Relaxed structures from a DFT study of SiH4 adsorbed on Mo(110) precovered with 2.7 N(CH3)2 per nm²

They can include metastable forms and reference structures, such as a clean host or a free molecule. Learned potentials proposed many of the starting structures, and made any amorphous part.

A slab (C6H22Mo64N3Si), relaxed in rev-vdW-DF2 with the first 32 atoms held:
96
Lattice="10.9074 0 0 -3.6358 10.2836 0 0 0 22.5" pbc="T T F"
Mo 0 0 6
Mo 2.727 0 6
Mo 5.454 0 6
Mo 8.181 0 6
Mo -0.909 2.571 6
Mo 1.818 2.571 6
Mo 4.545 2.571 6
Mo 7.272 2.571 6
Mo -1.818 5.142 6
Mo 0.909 5.142 6
Mo 3.636 5.142 6
Mo 6.363 5.142 6
Mo -2.727 7.713 6
Mo 0 7.713 6
Mo 2.727 7.713 6
Mo 5.454 7.713 6
Mo 0.909 1.285 8.226
Mo 3.636 1.285 8.226
Mo 6.363 1.285 8.226
Mo 9.089 1.285 8.226
Mo 0 3.856 8.226
Mo 2.727 3.856 8.226
Mo 5.454 3.856 8.226
Mo 8.181 3.856 8.226
Mo -0.909 6.427 8.226
Mo 1.818 6.427 8.226
Mo 4.545 6.427 8.226
Mo 7.272 6.427 8.226
Mo -1.818 8.998 8.226
Mo 0.909 8.998 8.226
Mo 3.636 8.998 8.226
Mo 6.363 8.998 8.226
Mo 5.475 0.014 10.425
Mo 1.83 2.568 10.438
Mo 9.079 5.115 10.426
Mo -0.001 0.005 10.488
Mo 2.731 0.003 10.473
Mo 8.161 0.007 10.457
Mo -0.898 2.553 10.464
Mo 4.564 2.568 10.471
Mo 7.268 2.561 10.477
Mo 0.895 5.146 10.462
Mo 3.639 5.155 10.492
Mo 6.349 5.169 10.47
Mo -0.006 7.695 10.453
Mo 2.724 7.7 10.491
Mo 5.453 7.711 10.452
Mo 8.174 7.689 10.454
Mo 3.578 1.286 12.56
Mo 2.71 3.83 12.567
Mo 0.064 3.866 12.559
Mo 8.238 3.895 12.562
Mo 7.202 6.45 12.614
Mo 0.956 9.015 12.614
Mo 6.338 8.961 12.571
Mo 3.645 9.052 12.576
Mo 0.878 1.23 12.722
Mo 6.443 1.319 12.683
Mo 9.116 1.378 12.705
Mo 5.41 3.805 12.699
Mo 4.529 6.337 12.722
Mo -0.874 6.415 12.651
Mo 1.843 6.469 12.75
Mo -1.871 9.029 12.672
H 8.561 5.545 13.684
N 5.855 2.497 14.45
N -0.466 1.316 14.476
N 3.216 6.428 14.486
Si -0.39 7.986 14.507
H 0.832 9.146 14.461
H -1.694 9.169 14.502
H 3.855 1.698 14.72
H 7.795 3.314 14.839
H -0.262 3.443 14.796
H 3.023 4.316 14.825
H 3.38 8.559 14.792
H 6.568 9.483 14.819
C 4.777 1.96 15.292
C 10.313 0.155 15.373
C -0.309 2.485 15.357
C 6.915 2.916 15.381
C 3.139 5.268 15.386
C 3.338 7.605 15.361
H 5.106 1.049 15.827
H 0.303 0.036 16.011
H 9.422 0.266 16.021
H 7.269 2.063 15.993
H 0.618 2.402 15.956
H 4.441 2.705 16.039
H 4.061 5.168 15.992
H 4.26 7.542 15.97
H 2.466 7.697 16.037
H -0.366 7.901 16.01
H 9.742 2.584 16.053
H 6.551 3.711 16.061
H 2.27 5.357 16.067

A slab (C6H22Mo64N3Si), relaxed in rev-vdW-DF2 with the first 32 atoms held:
96
Lattice="10.9074 0 0 -3.6358 10.2836 0 0 0 22.5" pbc="T T F"
Mo 0 0 6
Mo 2.727 0 6
Mo 5.454 0 6
Mo 8.181 0 6
Mo -0.909 2.571 6
Mo 1.818 2.571 6
Mo 4.545 2.571 6
Mo 7.272 2.571 6
Mo -1.818 5.142 6
Mo 0.909 5.142 6
Mo 3.636 5.142 6
Mo 6.363 5.142 6
Mo -2.727 7.713 6
Mo 0 7.713 6
Mo 2.727 7.713 6
Mo 5.454 7.713 6
Mo 0.909 1.285 8.226
Mo 3.636 1.285 8.226
Mo 6.363 1.285 8.226
Mo 9.089 1.285 8.226
Mo 0 3.856 8.226
Mo 2.727 3.856 8.226
Mo 5.454 3.856 8.226
Mo 8.181 3.856 8.226
Mo -0.909 6.427 8.226
Mo 1.818 6.427 8.226
Mo 4.545 6.427 8.226
Mo 7.272 6.427 8.226
Mo -1.818 8.998 8.226
Mo 0.909 8.998 8.226
Mo 3.636 8.998 8.226
Mo 6.363 8.998 8.226
Mo 5.471 0.005 10.426
Mo -0.908 2.577 10.439
Mo 1.823 2.552 10.435
Mo 9.077 5.111 10.427
Mo 0.001 7.707 10.45
Mo 8.188 0.003 10.481
Mo 4.549 2.577 10.485
Mo 7.27 2.567 10.479
Mo 0.926 5.144 10.49
Mo 3.628 5.143 10.491
Mo 6.361 5.161 10.454
Mo 2.717 7.729 10.465
Mo 5.449 7.704 10.451
Mo 8.162 7.7 10.476
Mo -0.885 10.277 10.459
Mo 7.264 10.274 10.482
Mo 0.926 1.308 12.572
Mo 3.604 1.317 12.555
Mo 0.03 3.814 12.563
Mo 8.233 3.847 12.569
Mo -0.916 6.388 12.637
Mo 4.578 6.409 12.574
Mo 7.224 6.487 12.615
Mo 0.964 8.963 12.638
Mo 3.626 9.013 12.571
Mo 6.393 1.322 12.672
Mo 9.05 1.255 12.695
Mo 5.434 3.823 12.692
Mo 2.761 3.905 12.707
Mo 1.762 6.373 12.747
Mo -1.865 9.043 12.666
Mo 6.385 9.038 12.721
H 8.545 5.533 13.685
N 5.868 2.532 14.449
N 9.497 0.009 14.472
N 2.306 5.118 14.489
Si -0.411 7.958 14.501
H -1.753 9.065 14.508
H 0.808 9.129 14.483
H 3.86 1.761 14.724
H 7.855 3.25 14.834
H 0.367 4.244 14.827
H 4.259 5.985 14.796
H 3.88 9.465 14.761
H 0.51 0.904 14.851
C 4.771 2.046 15.3
C 4.787 9.77 15.332
C 10.547 0.481 15.392
C 6.923 2.986 15.372
C 1.244 4.632 15.386
C 3.364 5.646 15.363
H 5.086 1.161 15.886
H 6.591 3.871 15.947
H 5.135 8.893 15.909
H 8.068 0.257 16.045
H 4.427 2.83 16.004
H 1.622 3.812 16.026
H 0.858 5.444 16.032
H 2.994 6.504 15.956
H -0.398 7.833 16.001
H 7.305 9.939 16.015
H 10.149 1.274 16.054
H 7.197 2.188 16.09
H 3.735 4.871 16.064

A slab (C6H22Mo64N3Si), relaxed in rev-vdW-DF2 with the first 32 atoms held:
96
Lattice="10.9074 0 0 -3.6358 10.2836 0 0 0 22.5" pbc="T T F"
Mo 0 0 6
Mo 2.727 0 6
Mo 5.454 0 6
Mo 8.181 0 6
Mo -0.909 2.571 6
Mo 1.818 2.571 6
Mo 4.545 2.571 6
Mo 7.272 2.571 6
Mo -1.818 5.142 6
Mo 0.909 5.142 6
Mo 3.636 5.142 6
Mo 6.363 5.142 6
Mo -2.727 7.713 6
Mo 0 7.713 6
Mo 2.727 7.713 6
Mo 5.454 7.713 6
Mo 0.909 1.285 8.226
Mo 3.636 1.285 8.226
Mo 6.363 1.285 8.226
Mo 9.089 1.285 8.226
Mo 0 3.856 8.226
Mo 2.727 3.856 8.226
Mo 5.454 3.856 8.226
Mo 8.181 3.856 8.226
Mo -0.909 6.427 8.226
Mo 1.818 6.427 8.226
Mo 4.545 6.427 8.226
Mo 7.272 6.427 8.226
Mo -1.818 8.998 8.226
Mo 0.909 8.998 8.226
Mo 3.636 8.998 8.226
Mo 6.363 8.998 8.226
Mo 5.475 0.011 10.434
Mo 8.155 0.005 10.447
Mo 1.834 2.572 10.442
Mo 9.079 5.122 10.427
Mo -0.007 7.715 10.436
Mo 5.447 7.726 10.447
Mo -0.002 0.012 10.48
Mo 2.736 0.005 10.481
Mo -0.899 2.557 10.462
Mo 4.566 2.555 10.482
Mo 7.252 2.578 10.5
Mo 0.902 5.145 10.456
Mo 3.668 5.133 10.491
Mo 6.336 5.16 10.479
Mo -2.719 7.697 10.463
Mo 2.73 7.707 10.466
Mo 7.256 6.436 12.549
Mo 3.587 1.304 12.567
Mo 2.713 3.843 12.57
Mo 0.025 3.857 12.553
Mo 8.193 3.881 12.553
Mo 1.841 6.417 12.61
Mo -1.879 9.043 12.65
Mo 0.968 8.99 12.638
Mo 3.651 9 12.604
Mo 6.308 8.993 12.56
Mo 0.877 1.25 12.72
Mo 6.434 1.29 12.676
Mo 9.116 1.35 12.701
Mo -0.902 6.391 12.65
Mo 4.485 6.411 12.708
Mo 5.45 3.855 12.894
H -1.297 6.448 14.422
H 0.832 9.205 14.445
N -0.459 1.345 14.476
N 5.892 2.349 14.493
N 5.005 5.354 14.518
Si -0.371 7.966 14.501
H -1.747 9.007 14.505
H 3.853 1.661 14.738
H 7.049 6.024 14.746
H -0.355 3.485 14.774
H 6.628 9.518 14.844
H 7.81 3.179 14.927
H 3.067 4.566 14.979
C 4.805 1.786 15.307
C -0.313 2.529 15.341
C 6.098 5.929 15.319
C 10.367 0.192 15.39
C 7.004 2.604 15.422
C 3.892 5.126 15.459
H 5.087 0.802 15.724
H 5.823 6.925 15.71
H 7.444 1.657 15.791
H 3.47 6.083 15.821
H 0.647 2.5 15.889
H 0.374 0.101 16.009
H -0.273 7.873 15.992
H 9.491 0.292 16.06
H 4.541 2.462 16.142
H 9.774 2.589 16.084
H 6.354 5.277 16.177
H 6.657 3.185 16.299
H 4.238 4.55 16.339

A slab (C6H22Mo64N3Si), relaxed in rev-vdW-DF2 with the first 32 atoms held:
96
Lattice="10.9074 0 0 -3.6358 10.2836 0 0 0 22.5" pbc="T T F"
Mo 0 0 6
Mo 2.727 0 6
Mo 5.454 0 6
Mo 8.181 0 6
Mo -0.909 2.571 6
Mo 1.818 2.571 6
Mo 4.545 2.571 6
Mo 7.272 2.571 6
Mo -1.818 5.142 6
Mo 0.909 5.142 6
Mo 3.636 5.142 6
Mo 6.363 5.142 6
Mo -2.727 7.713 6
Mo 0 7.713 6
Mo 2.727 7.713 6
Mo 5.454 7.713 6
Mo 0.909 1.285 8.226
Mo 3.636 1.285 8.226
Mo 6.363 1.285 8.226
Mo 9.089 1.285 8.226
Mo 0 3.856 8.226
Mo 2.727 3.856 8.226
Mo 5.454 3.856 8.226
Mo 8.181 3.856 8.226
Mo -0.909 6.427 8.226
Mo 1.818 6.427 8.226
Mo 4.545 6.427 8.226
Mo 7.272 6.427 8.226
Mo -1.818 8.998 8.226
Mo 0.909 8.998 8.226
Mo 3.636 8.998 8.226
Mo 6.363 8.998 8.226
Mo 0.001 0 10.441
Mo 5.467 0.013 10.428
Mo 6.367 5.141 10.443
Mo 9.069 5.129 10.447
Mo 2.713 0.005 10.471
Mo -0.897 2.566 10.472
Mo 1.805 2.59 10.459
Mo 4.561 2.568 10.457
Mo 7.26 2.578 10.471
Mo 3.647 5.141 10.457
Mo 0.889 5.162 10.459
Mo -2.727 7.715 10.497
Mo 0.012 7.71 10.455
Mo 2.731 7.737 10.456
Mo 5.472 7.7 10.479
Mo 4.547 10.281 10.472
Mo 9.095 1.217 12.569
Mo 3.608 1.295 12.563
Mo 2.745 3.837 12.578
Mo 8.16 3.896 12.556
Mo -0.92 6.383 12.644
Mo 1.913 6.354 12.642
Mo 4.593 6.385 12.58
Mo 0.918 8.996 12.636
Mo 3.593 9.027 12.607
Mo -1.848 9.087 12.62
Mo 0.925 1.333 12.693
Mo 6.415 1.294 12.688
Mo -0.046 3.818 12.675
Mo 5.41 3.806 12.677
Mo 7.297 6.472 12.71
Mo 6.328 8.961 12.699
H -0.321 9.956 13.713
N 5.952 2.589 14.437
N 0.463 2.601 14.454
H 1.798 6.211 14.512
H -0.796 6.325 14.496
Si 0.549 7.37 14.506
N 6.717 7.696 14.473
H 7.899 3.498 14.711
H 4.702 6.905 14.708
H 4.034 1.716 14.837
H 9.457 1.693 14.815
H 2.401 3.509 14.768
H -2.27 8.547 14.91
C 1.536 3.091 15.329
C 7.033 3.1 15.287
C 5.583 7.256 15.299
C -0.595 2.137 15.362
C 4.912 2.127 15.37
C 7.754 8.127 15.427
H 7.444 2.306 15.939
H 6.671 3.93 15.926
H 5.189 8.088 15.915
H 5.303 1.321 16.021
H -0.207 1.353 16.042
H 1.94 2.278 15.964
H -0.993 2.969 15.977
H 4.548 2.957 16.008
H 1.167 3.905 15.983
H 5.877 6.424 15.968
H 8.115 7.282 16.045
H 0.486 7.554 15.996
H 7.357 8.913 16.098

A slab (C6H22Mo64N3Si), relaxed in rev-vdW-DF2 with the first 32 atoms held:
96
Lattice="10.9074 0 0 -3.6358 10.2836 0 0 0 27.5" pbc="T T F"
Mo 0 0 6
Mo 2.727 0 6
Mo 5.454 0 6
Mo 8.181 0 6
Mo -0.909 2.571 6
Mo 1.818 2.571 6
Mo 4.545 2.571 6
Mo 7.272 2.571 6
Mo -1.818 5.142 6
Mo 0.909 5.142 6
Mo 3.636 5.142 6
Mo 6.363 5.142 6
Mo -2.727 7.713 6
Mo 0 7.713 6
Mo 2.727 7.713 6
Mo 5.454 7.713 6
Mo 0.909 1.285 8.226
Mo 3.636 1.285 8.226
Mo 6.363 1.285 8.226
Mo 9.089 1.285 8.226
Mo 0 3.856 8.226
Mo 2.727 3.856 8.226
Mo 5.454 3.856 8.226
Mo 8.181 3.856 8.226
Mo -0.909 6.427 8.226
Mo 1.818 6.427 8.226
Mo 4.545 6.427 8.226
Mo 7.272 6.427 8.226
Mo -1.818 8.998 8.226
Mo 0.909 8.998 8.226
Mo 3.636 8.998 8.226
Mo 6.363 8.998 8.226
Mo 4.549 2.568 10.443
Mo 0.92 5.141 10.442
Mo 0.003 0 10.454
Mo 1.806 2.578 10.462
Mo 7.249 2.577 10.462
Mo 9.988 2.582 10.481
Mo -1.81 5.129 10.469
Mo 3.654 5.134 10.466
Mo 6.358 5.139 10.478
Mo -2.729 7.719 10.45
Mo -0.011 7.717 10.456
Mo 2.735 7.719 10.487
Mo 5.443 7.734 10.457
Mo -0.901 10.274 10.465
Mo 1.827 10.27 10.484
Mo 4.548 10.278 10.465
Mo 1.804 6.387 12.55
Mo 7.291 6.476 12.549
Mo 9.099 1.238 12.561
Mo 0.917 1.253 12.597
Mo 3.637 1.286 12.587
Mo 6.326 1.357 12.577
Mo 2.675 3.828 12.564
Mo -0.898 6.469 12.555
Mo -1.793 9.026 12.608
Mo 6.33 8.998 12.608
Mo -0.027 3.793 12.689
Mo 5.534 3.891 12.696
Mo 8.208 3.919 12.694
Mo 4.5 6.383 12.702
Mo 3.644 8.903 12.708
Mo 0.919 9.067 12.704
N 2.281 9.015 14.445
N -1.354 3.864 14.452
N 4.981 5.108 14.454
H 6.096 0.865 14.765
H 9.354 1.739 14.783
H 3.015 4.26 14.768
H -1.214 5.991 14.787
H 6.913 5.979 14.806
H 2.115 6.899 14.783
C 9.483 2.692 15.339
C 3.925 4.573 15.327
C -1.207 5.028 15.342
C 2.189 7.854 15.344
C 2.361 10.192 15.326
C 6.051 5.553 15.36
H 5.081 0.015 15.938
H -0.496 2.575 15.931
H 4.292 3.694 15.888
H -0.259 4.972 15.91
H 2.218 1.255 15.998
H 8.627 2.78 16.037
H 6.443 4.709 15.962
H 5.683 6.338 16.048
H 3.09 7.772 15.984
H 1.295 7.929 15.994
H 3.238 10.118 15.998
H 8.865 5.091 16.066
H 3.579 5.332 16.057
Si 2.156 1.789 17.39
H 1.851 3.25 17.35
H 3.469 1.584 18.07
H 1.087 1.093 18.163

A slab (C6H22Mo64N3Si), relaxed in rev-vdW-DF2 with the first 32 atoms held:
96
Lattice="10.9074 0 0 -3.6358 10.2836 0 0 0 27.5" pbc="T T F"
Mo 0 0 6
Mo 2.727 0 6
Mo 5.454 0 6
Mo 8.181 0 6
Mo -0.909 2.571 6
Mo 1.818 2.571 6
Mo 4.545 2.571 6
Mo 7.272 2.571 6
Mo -1.818 5.142 6
Mo 0.909 5.142 6
Mo 3.636 5.142 6
Mo 6.363 5.142 6
Mo -2.727 7.713 6
Mo 0 7.713 6
Mo 2.727 7.713 6
Mo 5.454 7.713 6
Mo 0.909 1.285 8.226
Mo 3.636 1.285 8.226
Mo 6.363 1.285 8.226
Mo 9.089 1.285 8.226
Mo 0 3.856 8.226
Mo 2.727 3.856 8.226
Mo 5.454 3.856 8.226
Mo 8.181 3.856 8.226
Mo -0.909 6.427 8.226
Mo 1.818 6.427 8.226
Mo 4.545 6.427 8.226
Mo 7.272 6.427 8.226
Mo -1.818 8.998 8.226
Mo 0.909 8.998 8.226
Mo 3.636 8.998 8.226
Mo 6.363 8.998 8.226
Mo 0.899 5.143 10.444
Mo 8.177 7.716 10.444
Mo 2.72 0.01 10.465
Mo 5.45 0 10.454
Mo 8.177 0.006 10.467
Mo 10.899 0.013 10.484
Mo 1.83 2.565 10.456
Mo 4.547 2.566 10.451
Mo 7.282 2.55 10.455
Mo 9.991 2.564 10.487
Mo 6.367 5.145 10.479
Mo 9.071 5.149 10.466
Mo 3.628 5.154 10.469
Mo 0.013 7.706 10.462
Mo 2.738 7.702 10.479
Mo 5.476 7.706 10.461
Mo 5.436 3.807 12.549
Mo 0.014 3.895 12.55
Mo 3.61 1.257 12.609
Mo 6.395 1.287 12.608
Mo 2.718 3.814 12.556
Mo -0.857 6.455 12.564
Mo 6.401 8.926 12.577
Mo -1.817 8.998 12.588
Mo 0.902 9.032 12.597
Mo 3.627 9.045 12.561
Mo 0.896 1.215 12.704
Mo 9.081 1.381 12.707
Mo 8.226 3.902 12.701
Mo 4.513 6.368 12.696
Mo 7.192 6.393 12.695
Mo 1.844 6.49 12.689
N 10.441 1.264 14.444
N 7.753 5.179 14.453
N 3.164 6.41 14.454
H -0.278 3.377 14.791
H 3.057 4.277 14.778
H 5.82 4.314 14.813
H -1.18 6.01 14.756
H 3.317 8.534 14.795
H 6.592 9.415 14.761
C 10.358 0.085 15.32
C -0.366 2.42 15.349
C 3.023 5.239 15.335
C 8.816 5.709 15.32
C 6.683 4.741 15.364
C 3.22 7.578 15.35
H 2.066 5.276 15.89
H 8.464 6.595 15.879
H -3.259 10.244 15.914
H 9.495 0.17 16.01
H 0.526 2.334 16.001
H 9.64 2.509 15.987
H 6.295 5.589 15.962
H 4.087 7.504 16.034
H 2.295 7.67 15.954
H 7.052 3.958 16.055
H -1.75 4.948 16.05
H 3.85 5.186 16.071
H -1.478 8.12 17.533
H 3.032 0.107 17.581
Si -1.35 9.359 18.353
H -2.71 9.87 18.684
H -0.624 9.043 19.615

A slab (C6H18Mo64N3), relaxed in rev-vdW-DF2 with the first 32 atoms held:
91
Lattice="10.9074 0 0 -3.6358 10.2836 0 0 0 22.5" pbc="T T F"
Mo 0 0 6
Mo 2.727 0 6
Mo 5.454 0 6
Mo 8.181 0 6
Mo -0.909 2.571 6
Mo 1.818 2.571 6
Mo 4.545 2.571 6
Mo 7.272 2.571 6
Mo -1.818 5.142 6
Mo 0.909 5.142 6
Mo 3.636 5.142 6
Mo 6.363 5.142 6
Mo -2.727 7.713 6
Mo 0 7.713 6
Mo 2.727 7.713 6
Mo 5.454 7.713 6
Mo 0.909 1.285 8.226
Mo 3.636 1.285 8.226
Mo 6.363 1.285 8.226
Mo 9.089 1.285 8.226
Mo 0 3.856 8.226
Mo 2.727 3.856 8.226
Mo 5.454 3.856 8.226
Mo 8.181 3.856 8.226
Mo -0.909 6.427 8.226
Mo 1.818 6.427 8.226
Mo 4.545 6.427 8.226
Mo 7.272 6.427 8.226
Mo -1.818 8.998 8.226
Mo 0.909 8.998 8.226
Mo 3.636 8.998 8.226
Mo 6.363 8.998 8.226
Mo 8.155 0.007 10.448
Mo 0.906 5.144 10.448
Mo 9.087 5.143 10.442
Mo 2.715 0.004 10.468
Mo 10.898 0.016 10.476
Mo -0.901 2.559 10.464
Mo 1.83 2.574 10.45
Mo 4.568 2.551 10.475
Mo 7.249 2.575 10.492
Mo 3.672 5.13 10.492
Mo 6.343 5.158 10.47
Mo -2.72 7.715 10.456
Mo 0.002 7.713 10.458
Mo 2.736 7.705 10.458
Mo 5.448 7.724 10.454
Mo 1.824 10.278 10.453
Mo 0 3.898 12.547
Mo 6.336 8.984 12.542
Mo 3.591 1.278 12.575
Mo 2.722 3.832 12.559
Mo 8.189 3.893 12.556
Mo -0.904 6.448 12.606
Mo 1.806 6.44 12.587
Mo 7.295 6.424 12.564
Mo -1.803 8.977 12.596
Mo 0.925 8.981 12.587
Mo 3.615 9.008 12.601
Mo 0.895 1.224 12.686
Mo 6.436 1.288 12.689
Mo 9.114 1.345 12.695
Mo 4.494 6.412 12.687
Mo 5.45 3.855 12.893
N -0.429 1.302 14.447
N 5.887 2.343 14.501
N 4.97 5.345 14.506
H 3.837 1.671 14.728
H -0.333 3.433 14.774
H 7.002 6.025 14.78
H 6.709 9.46 14.777
H 3.02 4.549 14.914
H 7.806 3.147 14.968
C 10.447 0.129 15.338
C 4.796 1.758 15.296
C -0.287 2.471 15.33
C 6.045 5.909 15.339
C 6.991 2.576 15.448
C 3.838 5.099 15.418
H 5.068 0.756 15.672
H 5.756 6.897 15.742
H 7.415 1.619 15.809
H 3.407 6.05 15.789
H 0.477 0.042 15.922
H 0.674 2.44 15.876
H 9.593 0.193 16.041
H 9.8 2.518 16.074
H 4.54 2.402 16.16
H 6.289 5.243 16.188
H 6.639 3.147 16.329
H 4.165 4.505 16.293
